Relaxed point defects in AgGaS2 (I-42d)

Each is one defect in a periodic cell, named by the atoms that it adds and removes. Nearby atoms may have rearranged, and its site needn't be the most stable one. Unless it was free, the lattice is the bulk crystal's, which may come from another functional.

Ag in place of one S atom (Ag13Ga12S23, charge -1), loosely relaxed in r2SCAN:
48
Lattice="-8.6343 2.8781 -5.1955 -2.8781 8.6343 5.1955 2.8781 8.6343 -5.1955" pbc="T T T"
Ag -5.497 8.798 -7.813
Ga -3.231 11.644 -7.498
S -7.22 7.26 -6.704
S -6.976 12.705 -6.605
S -4.237 10.084 -6.091
Ag -8.5 14.26 -5.289
Ga -6.168 5.792 -5.216
Ag -8.675 8.594 -5.106
Ga -5.767 11.433 -5.106
Ag -2.716 8.34 -4.96
Ag -6.825 3.406 -4.756
S 1.228 7.119 -3.869
S -4.685 7.159 -3.902
S -1.118 10.055 -3.893
S -4.513 12.929 -3.875
S -6.947 15.799 -3.947
S -7.078 10.136 -3.775
Ag -7.612 5.131 -2.808
Ag -2.914 5.832 -2.62
Ga -5.771 8.641 -2.607
Ga 0.085 8.646 -2.567
Ag -2.824 11.477 -2.607
Ga -5.715 14.399 -2.602
Ag -8.651 11.71 -2.371
S -1.443 1.872 -1.407
S -7.257 7.36 -1.414
S -4.195 15.651 -1.39
S -1.403 7.449 -1.285
S -4.338 9.865 -1.288
S -1.386 13.155 -1.294
S -4.248 4.075 -1.241
S -10.088 9.882 -1.248
S -7.165 13.374 -1.232
Ag -0.683 17.046 -0.523
Ag -5.785 5.734 -0.109
Ga -8.581 8.593 0
Ga -2.863 8.67 -0.012
Ag -5.889 11.477 -0.041
Ga -2.873 14.369 -0.047
Ga -2.807 2.984 0.096
S -4.176 12.983 1.184
S -4.071 7.189 1.268
S -7.549 10.112 1.317
S -1.65 10.133 1.275
S -1.528 4.237 1.5
Ag -5.727 8.772 2.516
Ga -2.835 11.688 2.496
Ga -2.849 5.743 2.569

Ag in place of one S atom (Ag13Ga12S23, charge +2, atomic moments summing to 0.6 μB), loosely relaxed in r2SCAN:
48
Lattice="-8.6343 2.8781 -5.1955 -2.8781 8.6343 5.1955 2.8781 8.6343 -5.1955" pbc="T T T"
Ag -5.763 8.623 -7.822
Ga -2.782 11.323 -7.566
Ag -6.133 14.631 -7.457
S -7.228 7.021 -6.514
S -7.164 12.644 -6.524
S -4.344 10.21 -6.444
Ga -5.736 5.869 -5.292
Ga -5.751 11.501 -5.154
Ga -5.742 17.178 -5.203
Ag -2.866 8.567 -5.136
Ga 0.007 11.531 -5.129
S 1.195 7.15 -3.875
S -4.565 7.168 -3.868
S -6.986 10.07 -3.892
S -1.213 10.076 -3.891
S -4.491 12.932 -3.911
S -6.988 15.805 -3.916
Ga -5.665 14.429 -2.679
Ag -2.871 5.738 -2.636
Ga -5.77 8.648 -2.601
Ga -0.03 8.608 -2.61
Ag -8.613 11.568 -2.62
Ag -2.866 11.498 -2.55
S -7.153 13.243 -1.363
S -1.388 1.754 -1.251
S -4.299 4.096 -1.291
S -7.175 7.365 -1.312
S -1.481 7.418 -1.328
S -10.029 9.862 -1.282
S -4.348 9.86 -1.299
S -1.409 13.178 -1.304
S -4.293 15.637 -1.319
Ag -0.234 17.112 -0.24
Ag 0.034 11.457 -0.077
Ag -5.713 5.737 0.022
Ag 0.003 5.824 -0.046
Ga -2.883 8.659 -0.026
Ag -5.781 11.543 -0.026
Ga -2.878 14.371 -0.028
Ag -8.966 11.952 0.309
S -1.665 4.411 1.265
S -4.117 7.235 1.284
S -7.39 10.009 1.323
S -1.657 10.084 1.276
S -4.105 12.951 1.26
Ga -2.859 11.542 2.539
Ga -2.926 5.796 2.574
Ag -5.613 8.66 2.725

Ag in place of one S atom (Ag13Ga12S23, charge -2, atomic moments summing to 0.6 μB), loosely relaxed in r2SCAN:
48
Lattice="-8.6343 2.8781 -5.1955 -2.8781 8.6343 5.1955 2.8781 8.6343 -5.1955" pbc="T T T"
Ag -5.506 8.831 -7.84
Ga -3.523 12.261 -7.049
S -7.209 7.181 -6.734
S -7.091 12.672 -6.529
S -4.288 10.205 -6.14
Ag -8.572 14.309 -5.276
Ga -6.125 5.754 -5.211
Ag 2.722 8.784 -5.179
Ga -5.861 11.398 -5.051
Ag -2.751 8.424 -5.038
Ag -6.212 3.321 -4.41
S -6.96 15.831 -3.998
S -4.657 7.197 -3.941
S 1.226 7.161 -3.912
S -1.121 10.033 -3.892
S -4.548 12.896 -3.86
S -7.135 10.076 -3.732
Ag -8.048 5.07 -3.28
Ag -2.949 5.804 -2.666
Ga -5.72 14.449 -2.664
Ga -5.779 8.597 -2.581
Ga 0.053 8.596 -2.565
Ag -2.834 11.443 -2.618
Ag -8.67 11.686 -2.326
S -1.413 1.711 -1.451
S -7.259 7.294 -1.442
S -4.214 15.671 -1.416
S -1.43 7.395 -1.296
S -4.339 9.843 -1.288
S -10.15 9.864 -1.284
S -1.423 13.155 -1.34
S -7.155 13.41 -1.295
S -4.132 4.072 -1.195
Ga -8.591 8.594 -0.13
Ag -5.945 11.487 -0.071
Ga -2.874 14.395 -0.066
Ag -5.76 5.717 -0.04
Ag -0.029 5.672 0.033
Ga -2.866 8.641 -0.018
Ga -2.722 2.871 0.06
S -4.055 7.158 1.25
S -7.567 10.044 1.227
S -4.18 12.969 1.152
S -1.659 10.106 1.268
S -1.458 4.127 1.484
Ag -5.737 8.74 2.43
Ga -2.804 5.693 2.541
Ga -2.887 11.64 2.482

Ag in place of one Ga atom (Ag13Ga11S24, charge -2), relaxed in r2SCAN:
48
Lattice="-8.6343 2.8781 -5.1955 -2.8781 8.6343 5.1955 2.8781 8.6343 -5.1955" pbc="T T T"
Ag -5.77 11.524 -10.351
Ag -5.783 8.599 -7.844
S -4.261 10.222 -6.705
S -7.317 12.85 -6.619
S -7.209 6.972 -6.501
Ga -5.737 5.769 -5.214
Ag -3.015 8.671 -5.248
Ag -5.771 11.513 -5.183
Ga -0.068 11.523 -5.214
Ga -5.731 17.203 -5.2
Ag -8.634 8.621 -5.141
Ag -2.806 14.342 -5.08
S -1.319 10.084 -3.98
S -6.919 4.301 -3.945
S -4.567 7.193 -3.878
S 1.176 7.236 -3.871
S -6.935 15.792 -3.896
S -7.088 9.959 -3.752
S -4.409 13.011 -3.742
Ga -5.721 2.77 -2.682
Ag -8.63 5.724 -2.655
Ag -2.881 5.784 -2.583
Ga -5.864 8.578 -2.563
Ga -0.051 8.748 -2.621
Ga -5.638 14.414 -2.595
Ga 0.006 14.377 -2.568
Ag -2.903 17.262 -2.598
Ag -8.629 11.517 -2.533
Ag -2.857 11.49 -2.513
S -4.327 4.08 -1.37
S -1.462 1.671 -1.293
S -1.425 7.426 -1.307
S -4.321 9.773 -1.296
S -7.172 13.233 -1.326
S -7.193 7.28 -1.238
S -10.083 9.814 -1.246
S -1.43 13.203 -1.243
S -4.32 15.682 -1.212
Ag -5.679 11.573 -0.105
Ga -2.856 8.622 -0.003
Ag -0.015 11.491 0.004
Ga -2.871 14.442 0.009
S -7.318 10.06 1.161
S -1.718 4.316 1.276
S -4.056 7.211 1.336
S -1.674 10.065 1.336
S -4.08 12.969 1.297
Ga -2.893 11.512 2.605

Ag in place of one Ga atom (Ag13Ga11S24, charge -1, atomic moments summing to 0.8 μB), loosely relaxed in r2SCAN:
48
Lattice="-8.6343 2.8781 -5.1955 -2.8781 8.6343 5.1955 2.8781 8.6343 -5.1955" pbc="T T T"
Ag -5.761 11.531 -10.363
Ag -5.757 8.575 -7.86
Ag -5.777 14.349 -7.836
S -4.269 10.226 -6.698
S -7.316 12.819 -6.576
S -7.206 6.971 -6.504
Ag -2.988 8.692 -5.258
Ga -5.743 5.769 -5.209
Ag -5.745 11.532 -5.165
Ga -0.06 11.511 -5.216
Ga -5.723 17.213 -5.208
Ag -8.651 8.589 -5.141
Ag -2.831 14.378 -5.108
S -6.927 4.306 -3.928
S -4.553 7.201 -3.894
S 1.203 7.225 -3.87
S -1.302 10.077 -3.947
S -6.924 15.784 -3.906
S -7.109 9.976 -3.788
S -4.412 13.039 -3.752
Ga -5.71 2.79 -2.678
Ag -2.896 5.777 -2.582
Ga -5.833 8.602 -2.599
Ga -0.047 8.695 -2.61
Ga -5.666 14.419 -2.556
Ga 0.009 14.379 -2.575
Ag -2.896 17.258 -2.607
Ag -8.645 11.506 -2.532
Ag -2.865 11.509 -2.53
S -1.463 1.664 -1.294
S -4.336 4.082 -1.343
S -7.187 7.311 -1.277
S -1.43 7.409 -1.3
S -4.319 9.794 -1.307
S -7.184 13.214 -1.317
S -1.446 13.199 -1.263
S -10.085 9.813 -1.249
S -4.312 15.681 -1.212
Ag -5.684 11.567 -0.086
Ga -2.856 8.629 -0.006
Ag -0.026 11.514 0.001
Ga -2.876 14.436 0.029
S -7.327 10.06 1.176
S -1.71 4.288 1.299
S -4.054 7.205 1.321
S -1.67 10.069 1.329
S -4.086 12.967 1.305
Ga -2.895 11.51 2.607

Ga in place of one S atom (Ag12Ga13S23, charge +1), relaxed in r2SCAN:
48
Lattice="-8.6343 2.8781 -5.1955 -2.8781 8.6343 5.1955 2.8781 8.6343 -5.1955" pbc="T T T"
Ag -5.576 8.81 -7.904
Ga -3.026 11.309 -7.623
Ag -5.925 14.484 -7.604
S -7.189 7.184 -6.754
S -7.055 12.586 -6.566
S -4.244 10.047 -6.199
Ga -5.952 5.909 -5.369
Ag -8.582 8.653 -5.253
Ag -8.499 14.275 -5.303
Ga -5.707 17.224 -5.162
Ga -5.706 11.4 -5.102
Ag -2.7 8.351 -5.004
S 1.23 7.158 -3.953
Ga -7.063 4.234 -3.948
S -4.645 7.14 -3.909
S -1.163 10.075 -3.895
S -4.533 12.941 -3.899
S -6.967 15.79 -3.938
S -7.041 10.08 -3.83
Ag -2.891 5.762 -2.671
Ga -5.761 8.632 -2.614
Ga 0.021 8.59 -2.647
Ag -2.865 11.511 -2.606
Ga -5.747 14.385 -2.601
Ag -8.63 11.646 -2.54
S -4.302 4.009 -1.374
S -1.436 7.405 -1.358
S -4.22 15.593 -1.384
S -1.33 1.757 -1.301
S -7.158 7.358 -1.297
S -4.327 9.847 -1.313
S -9.998 9.859 -1.291
S -1.347 13.131 -1.33
S -7.208 13.263 -1.252
Ga -2.84 14.328 -0.082
Ga -2.872 2.898 -0.005
Ag -5.66 5.656 -0.016
Ga -2.857 8.635 -0.049
Ag -5.841 11.456 -0.035
S -1.635 10.092 1.229
S -4.131 12.942 1.182
S -1.614 4.351 1.25
S -4.064 7.195 1.271
S -7.429 10.034 1.361
Ga -2.832 11.597 2.466
Ga -2.841 5.779 2.581
Ag -5.635 8.71 2.619
Ag -3.046 8.526 4.926

Ga in place of one S atom (Ag12Ga13S23, charge +3), loosely relaxed in r2SCAN:
48
Lattice="-8.6343 2.8781 -5.1955 -2.8781 8.6343 5.1955 2.8781 8.6343 -5.1955" pbc="T T T"
Ag -5.842 8.274 -7.746
Ag -6.144 14.625 -7.438
Ga -2.49 10.847 -7.176
S -4.516 10.202 -6.612
S -7.167 12.641 -6.492
S -7.398 6.953 -6.301
Ga -5.382 6.366 -5.65
Ag -2.824 8.839 -5.308
Ga -5.738 17.164 -5.229
Ga -5.74 11.512 -5.131
S -4.416 7.287 -3.882
S -1.105 10.054 -3.914
S -4.407 12.897 -3.933
S -6.93 15.766 -3.913
S 1.242 7.042 -3.803
S -6.983 10.132 -3.825
Ga -5.589 14.366 -2.698
Ag -2.914 5.65 -2.614
Ga 0.019 8.556 -2.591
Ga -5.74 8.687 -2.598
Ag -2.796 11.414 -2.582
Ag -8.633 11.547 -2.457
S -7.157 7.376 -1.35
S -1.536 7.419 -1.378
S -1.428 1.734 -1.342
S -10.075 9.835 -1.264
S -4.333 9.894 -1.275
S -1.423 13.171 -1.335
S -7.142 13.273 -1.341
S -4.296 15.629 -1.305
S -4.318 4.014 -1.238
Ag -0.48 17.066 -0.257
Ag 0.031 11.502 -0.096
Ag -5.694 5.799 0.003
Ag -0.041 6.028 0.036
Ga -2.871 8.672 -0.018
Ag -5.708 11.563 0.013
Ga -2.862 14.365 -0.03
Ga -2.775 2.936 0.082
Ga -9.459 12.059 0.255
S -7.505 10.169 1.196
S -1.615 4.451 1.279
S -4.135 7.282 1.298
S -1.589 10.069 1.286
S -4.078 12.955 1.285
Ga -2.961 5.795 2.536
Ga -2.835 11.502 2.504
Ag -5.792 8.73 2.644

Ga in place of one S atom (Ag12Ga13S23, charge -1), relaxed in r2SCAN:
48
Lattice="-8.6343 2.8781 -5.1955 -2.8781 8.6343 5.1955 2.8781 8.6343 -5.1955" pbc="T T T"
Ag -5.569 8.731 -7.864
Ag -6.05 14.34 -7.669
S -7.114 7.088 -6.691
S -4.192 10.171 -6.375
S -7.208 12.571 -6.362
Ag -8.507 8.604 -5.259
Ga -5.842 5.749 -5.189
Ga -5.652 11.381 -5.161
Ag -8.607 14.393 -5.227
Ag -2.675 8.601 -5.1
S -4.471 7.222 -3.962
S -4.471 12.934 -3.953
S -6.907 15.8 -3.983
Ga -7.318 4.32 -3.926
S 1.185 7.109 -3.9
S -6.95 10.05 -3.836
S -1.085 10.091 -3.836
Ga -5.821 2.92 -2.657
Ga -5.712 14.356 -2.659
Ag -2.947 5.729 -2.584
Ga -5.695 8.566 -2.64
Ga 0.033 8.561 -2.579
Ag -2.888 11.462 -2.611
Ag -8.615 11.559 -2.555
S -1.425 1.71 -1.402
S -7.194 7.302 -1.416
S -7.161 13.239 -1.355
S -4.269 15.581 -1.353
S -4.245 4.005 -1.278
S -1.44 7.368 -1.308
S -4.322 9.819 -1.291
S -10.068 9.882 -1.268
S -1.414 13.166 -1.339
Ag -5.649 5.731 -0.076
Ga -8.556 8.593 -0.065
Ag -5.833 11.512 -0.071
Ag -0.195 17.214 -0.08
Ga -2.781 2.895 0.013
Ga -2.846 8.631 -0.023
Ga -2.9 14.336 -0.036
S -7.403 10.015 1.247
S -4.138 12.921 1.227
S -1.61 4.406 1.288
S -4.081 7.213 1.283
S -1.648 10.08 1.272
Ga -2.835 11.587 2.545
Ga -2.862 5.797 2.59
Ag -5.767 8.654 2.573

Ga in place of one S atom (Ag12Ga13S23, charge -3), loosely relaxed in r2SCAN:
48
Lattice="-8.6343 2.8781 -5.1955 -2.8781 8.6343 5.1955 2.8781 8.6343 -5.1955" pbc="T T T"
Ag -5.764 11.419 -10.262
Ag -5.586 8.769 -7.852
Ag -5.975 14.37 -7.601
S -7.158 7.085 -6.74
S -4.229 10.215 -6.357
S -7.311 12.602 -6.271
Ga -5.96 5.656 -5.204
Ag -8.536 8.564 -5.226
Ga -5.7 11.413 -5.166
Ag -8.642 14.504 -5.178
Ag -2.737 8.637 -5.017
S -4.525 7.221 -3.975
S -4.463 12.936 -3.955
S -6.892 15.86 -3.976
S 1.135 7.131 -3.889
Ga -7.366 4.429 -3.799
S -6.977 10.056 -3.828
S -1.079 10.094 -3.821
Ga -5.903 2.971 -2.734
Ga -5.68 14.404 -2.683
Ag -3.029 5.718 -2.578
Ga -5.705 8.578 -2.63
Ag -2.841 11.5 -2.603
Ga 0.012 8.574 -2.537
Ag -8.602 11.585 -2.519
S -1.359 1.636 -1.351
S -7.135 13.307 -1.398
S -4.257 3.956 -1.265
S -7.17 7.443 -1.309
S -1.484 7.355 -1.298
S -10.075 9.881 -1.309
S -4.311 9.864 -1.304
S -1.458 13.225 -1.307
S -4.286 15.636 -1.326
Ag -5.671 5.71 -0.163
Ag -5.969 11.481 -0.115
Ga -2.744 2.883 -0.015
Ga -2.874 8.647 -0.022
Ga -8.541 8.717 -0.031
Ga -2.97 14.349 0.016
S -4.097 7.199 1.247
S -4.225 12.885 1.221
S -1.621 4.37 1.323
S -1.669 10.088 1.266
S -7.367 10.011 1.368
Ga -2.898 11.564 2.544
Ga -2.852 5.786 2.571
Ag -5.677 8.625 2.623

Ga in place of one S atom (Ag12Ga13S23, charge +2, atomic moments summing to 0.7 μB), relaxed in r2SCAN:
48
Lattice="-8.6343 2.8781 -5.1955 -2.8781 8.6343 5.1955 2.8781 8.6343 -5.1955" pbc="T T T"
Ag -5.659 8.718 -7.883
Ga -2.88 11.273 -7.603
Ag -5.926 14.48 -7.613
S -7.221 7.123 -6.665
S -7.074 12.604 -6.576
S -4.286 10.098 -6.301
Ga -5.804 5.936 -5.398
Ag -8.517 14.283 -5.314
Ag -2.804 14.32 -5.182
Ga -5.73 17.215 -5.168
Ag -2.757 8.441 -5.079
Ga -5.722 11.436 -5.108
Ga -7.139 4.254 -3.923
S 1.236 7.147 -3.934
S -4.602 7.158 -3.903
S -7.029 10.074 -3.858
S -1.17 10.073 -3.908
S -4.518 12.933 -3.894
S -6.974 15.781 -3.926
Ag -2.889 5.743 -2.671
Ga 0.006 8.586 -2.65
Ga -5.771 8.644 -2.609
Ag -2.855 11.502 -2.591
Ag -8.635 11.607 -2.565
Ga -5.727 14.387 -2.611
S -1.449 7.405 -1.366
S -4.241 15.606 -1.363
S -1.337 1.742 -1.299
S -4.3 4.039 -1.342
S -7.165 7.359 -1.303
S -4.325 9.845 -1.32
S -10.009 9.868 -1.279
S -1.355 13.137 -1.328
S -7.194 13.219 -1.274
Ag -0.171 17.167 -0.239
Ag 0.014 5.804 -0.06
Ga -2.841 14.332 -0.081
Ga -2.854 2.892 0.015
Ga -2.86 8.636 -0.048
Ag -5.792 11.468 -0.028
S -1.621 10.082 1.226
S -4.111 12.949 1.208
S -1.608 4.354 1.258
S -4.065 7.198 1.272
S -7.401 10.032 1.326
Ga -2.83 11.561 2.458
Ga -2.849 5.782 2.587
Ag -5.635 8.692 2.624

Ga in place of one S atom (Ag12Ga13S23, charge -2, atomic moments summing to 0.5 μB), relaxed in r2SCAN:
48
Lattice="-8.6343 2.8781 -5.1955 -2.8781 8.6343 5.1955 2.8781 8.6343 -5.1955" pbc="T T T"
Ag -5.583 8.752 -7.845
Ag -5.997 14.33 -7.658
S -7.149 7.102 -6.702
S -4.219 10.208 -6.365
S -7.279 12.609 -6.305
Ga -5.909 5.717 -5.186
Ag -8.547 8.593 -5.235
Ag 2.745 8.554 -5.18
Ga -5.692 11.411 -5.169
Ag -2.728 8.626 -5.059
S -4.504 7.223 -3.958
S -6.901 15.842 -3.97
Ga -7.338 4.351 -3.882
S 1.148 7.125 -3.875
S -4.476 12.939 -3.949
S -6.963 10.052 -3.837
S -1.098 10.098 -3.825
Ga -5.848 2.966 -2.68
Ga -5.704 14.382 -2.666
Ag -2.977 5.729 -2.58
Ga -5.71 8.573 -2.625
Ag -2.87 11.491 -2.599
Ga 0.013 8.582 -2.545
Ag -8.602 11.568 -2.541
S -1.412 1.694 -1.362
S -7.194 7.374 -1.353
S -7.159 13.28 -1.37
S -4.246 3.999 -1.251
S -1.474 7.376 -1.292
S -4.326 9.847 -1.292
S -10.069 9.885 -1.283
S -1.449 13.21 -1.311
S -4.292 15.615 -1.332
Ag -5.67 5.73 -0.105
Ag -5.916 11.496 -0.089
Ga -2.769 2.904 0.029
Ga -8.547 8.661 -0.04
Ga -2.871 8.652 -0.008
Ag -0.012 11.595 0.021
Ga -2.948 14.36 0.002
S -4.184 12.906 1.226
S -1.622 4.398 1.338
S -4.096 7.212 1.276
S -7.385 10.014 1.325
S -1.665 10.089 1.287
Ga -2.868 5.808 2.6
Ag -5.719 8.64 2.619
Ga -2.873 11.583 2.557

Ga in place of one Ag atom (Ag11Ga13S24, charge +2), loosely relaxed in r2SCAN:
48
Lattice="-8.6343 2.8781 -5.1955 -2.8781 8.6343 5.1955 2.8781 8.6343 -5.1955" pbc="T T T"
Ag -5.797 8.634 -7.783
Ga -2.901 11.418 -7.738
S -7.223 6.983 -6.495
S -4.338 10.241 -6.45
S -7.159 12.757 -6.496
Ga -5.781 5.748 -5.268
Ga -5.759 11.515 -5.175
Ag -8.602 14.396 -5.184
Ag -2.946 8.543 -5.121
Ga -0.023 11.507 -5.136
Ga -5.76 17.29 -5.118
S -7.108 4.172 -3.992
S 1.349 7.329 -3.994
S -1.24 10.047 -3.916
S -6.997 10.083 -3.898
S -4.538 12.972 -3.907
S -6.99 15.853 -3.87
S -4.642 7.109 -3.845
Ag -8.621 5.771 -2.615
Ag -2.891 5.754 -2.603
Ga -5.803 8.642 -2.593
Ga 0.016 8.715 -2.573
Ag -8.616 11.512 -2.579
Ag -2.905 11.508 -2.608
Ga -5.747 14.397 -2.595
Ag -2.88 17.269 -2.591
S -1.405 7.409 -1.366
S -4.297 4.046 -1.331
S -7.285 7.461 -1.307
S -4.326 9.84 -1.318
S -7.184 13.162 -1.289
S -1.415 13.152 -1.325
S -4.309 15.618 -1.274
S -1.304 1.546 -1.219
S -10.212 9.981 -1.218
Ga -2.856 8.628 -0.067
Ga -2.843 14.374 -0.07
Ag -5.775 5.759 -0.043
Ag -0.01 5.788 0.011
Ag -5.681 11.545 0.017
S -4.121 7.219 1.232
S -1.667 4.346 1.302
S -1.62 10.037 1.261
S -7.392 10.105 1.302
S -4.024 12.986 1.327
Ga -2.962 5.781 2.537
Ga -2.785 11.493 2.532
Ga -2.884 8.632 5.186

One Ag vacancy (Ag23Ga24S48, charge -1), relaxed in r2SCAN:
95
Lattice="-5.7562 5.7562 -10.391 -8.6343 -8.6343 -5.1955 -8.6343 8.6343 5.1955" pbc="T T T"
S -12.776 -1.54 -14.415
Ag -14.331 -0.074 -13.074
S -12.946 -4.097 -11.7
S -12.966 1.647 -11.719
S -18.716 1.674 -11.683
Ag -11.518 -5.748 -10.388
Ga -14.388 -2.877 -10.422
Ag -11.512 0.003 -10.403
Ga -14.391 2.863 -10.41
Ga -8.608 2.904 -10.365
S -7.371 4.403 -9.221
S -9.848 -4.332 -9.074
S -13.18 -1.441 -9.098
S -15.609 1.433 -9.098
S -9.848 1.439 -9.091
S -18.928 4.302 -9.086
S -13.179 4.308 -9.104
S -15.606 7.19 -9.099
S -9.853 7.205 -9.088
Ag -5.82 2.951 -7.861
Ga -8.592 5.731 -7.859
Ga -20.181 5.778 -7.852
Ag -11.509 -2.877 -7.795
Ga -14.398 -0.009 -7.797
Ga -8.634 0.007 -7.79
Ag -17.272 2.869 -7.79
Ag -11.511 2.875 -7.787
Ga -14.393 5.748 -7.801
Ag -17.274 8.632 -7.787
Ag -11.51 8.636 -7.794
S -15.836 -1.21 -6.484
S -10.075 -1.206 -6.484
S -12.961 1.21 -6.493
S -7.175 1.222 -6.508
S -15.833 4.543 -6.492
S -10.055 4.548 -6.519
S -18.725 6.96 -6.51
S -12.96 6.969 -6.496
S -7.199 6.973 -6.51
S -15.843 10.292 -6.497
S -9.987 -7.014 -6.372
Ag -14.39 -2.873 -5.182
Ag -8.636 -2.889 -5.187
Ga -11.527 -0.002 -5.184
Ga -5.746 0.009 -5.19
Ag -14.404 2.875 -5.181
Ag -8.631 2.879 -5.209
Ga -17.295 5.746 -5.197
Ga -11.499 5.752 -5.22
Ag -14.392 8.645 -5.183
Ag -8.642 8.623 -5.209
Ga -11.547 11.54 -5.218
S -10.301 -4.328 -3.889
S -12.744 -1.423 -3.869
S -6.966 -1.437 -3.897
S -16.056 1.445 -3.878
S -10.3 1.445 -3.901
S -4.527 1.43 -3.874
S -12.716 4.322 -3.909
S -6.961 4.319 -3.906
S -16.07 7.189 -3.899
S -10.303 7.19 -3.897
S -12.731 10.082 -3.881
Ga -11.519 -2.892 -2.608
Ga -5.746 -2.884 -2.597
Ag -8.634 0.002 -2.596
Ga -11.522 2.876 -2.593
Ga -5.745 2.887 -2.599
Ag -14.384 5.76 -2.599
Ag -8.629 5.754 -2.6
Ga -11.513 8.645 -2.602
Ag -14.471 -0.061 -2.513
Ag -2.818 0.05 -2.511
Ga -17.297 2.848 -2.537
S -10.079 -1.67 -1.304
S -4.312 -1.67 -1.306
S -12.965 1.664 -1.315
S -7.198 1.681 -1.296
S -15.817 4.101 -1.306
S -10.074 4.095 -1.299
S -4.315 4.096 -1.291
S -12.944 7.424 -1.295
S -10.071 9.84 -1.284
Ag -11.531 0.001 -0.01
Ag -5.747 0.001 -0.007
Ga -14.428 2.843 0.022
Ga -2.851 2.849 -0.026
Ga -8.632 2.896 0.016
Ag -11.513 5.757 0.017
Ga -8.64 8.633 0.038
S -13.189 4.303 1.293
S -7.426 4.334 1.322
S -9.856 7.187 1.318
Ga -8.61 5.79 2.662
S -7.292 7.017 4.029
